Relaxed structures: GaAs0.9375P0.0625/AlAs0.5P0.5 on GaAs(001)

Each layer is strained to the substrate's lattice, and an alloy is one quasirandom cell.

A superlattice of the two layers (Al24As37Ga24P11), relaxed in r2SCAN:
96
Lattice="7.9917 0 0 0 7.9917 0 0 0 33.2871" pbc="T T T"
Ga 0 3.998 0.733
Ga 3.996 4.036 0.702
Ga 0.009 7.989 0.717
Ga 3.987 7.95 0.691
As 2.004 4.001 2.126
As 5.987 4.001 2.124
As 2.003 7.986 2.123
As 5.989 7.986 2.107
Ga 2.003 1.997 3.526
Ga 5.988 1.994 3.522
Ga 1.997 5.994 3.532
Ga 5.995 5.997 3.527
As 3.997 1.996 4.937
As 7.991 1.996 4.94
As 3.997 5.995 4.935
As 7.99 5.995 4.937
Ga 3.996 -0.001 6.342
Ga 3.997 3.996 6.34
Ga 7.991 4.003 6.351
Ga 0 7.984 6.353
As 2.005 4.005 7.754
As 5.986 4.005 7.755
As 2.005 7.983 7.755
As 5.986 7.983 7.755
Ga 2 1.997 9.143
Ga 5.991 1.998 9.142
Ga 2.043 5.994 9.183
Ga 5.948 5.994 9.182
As 3.997 1.997 10.547
As 7.99 1.997 10.546
P 3.997 5.995 10.547
As 7.99 5.995 10.545
Ga 0 3.998 11.947
Ga 3.996 4.041 11.907
Ga 3.999 7.946 11.912
Ga 7.989 7.989 11.952
As 2.007 4.003 13.332
As 5.985 4.003 13.333
As 2.007 7.985 13.333
As 5.985 7.984 13.349
Ga 2.004 1.998 14.734
Ga 5.988 2.006 14.745
Ga 1.999 5.994 14.742
Ga 5.993 5.985 14.754
As 0.007 2.006 16.156
As 3.99 2.006 16.158
As 0.006 5.986 16.157
As 3.989 5.986 16.16
Al 3.993 0.001 17.544
Al 0.041 4.003 17.583
Al 3.956 3.995 17.576
Al 0.002 7.985 17.551
P 2.003 4.003 18.939
As 5.989 4.002 18.951
As 2.002 7.986 18.957
As 5.988 7.985 18.957
Al 5.993 2.001 20.349
Al 2 2.05 20.299
Al 2.036 5.943 20.328
Al 5.953 5.99 20.377
As 0.017 2.014 21.732
As 3.98 2.013 21.73
As 0.015 5.978 21.724
P 3.979 5.977 21.71
Al 3.992 4.047 23.107
Al 3.947 7.94 23.062
Al 0.051 7.988 23.112
Al 0.003 4.001 23.157
P 2.014 4.011 24.446
P 5.977 4.013 24.445
P 2.015 7.976 24.449
As 5.979 7.977 24.446
Al 2.046 2.001 25.738
Al 5.945 2.048 25.782
Al 5.991 5.946 25.826
Al 2.002 5.99 25.782
As 0.015 2.013 27.12
P 3.98 2.014 27.12
P 0.016 5.977 27.116
P 3.981 5.979 27.118
Al 3.992 7.989 28.408
Al 0.052 4.046 28.503
Al 3.946 4 28.457
Al 0.003 7.941 28.454
As 5.979 4.013 29.835
As 2.014 7.976 29.842
As 5.977 7.974 29.836
P 2.015 4.014 29.853
Al 2.002 2.039 31.185
Al 5.991 2 31.216
Al 2.052 5.955 31.238
Al 5.939 5.991 31.268
As 0.008 2.005 32.6
As 3.988 2.004 32.606
As 0.007 5.986 32.6
P 3.988 5.986 32.624
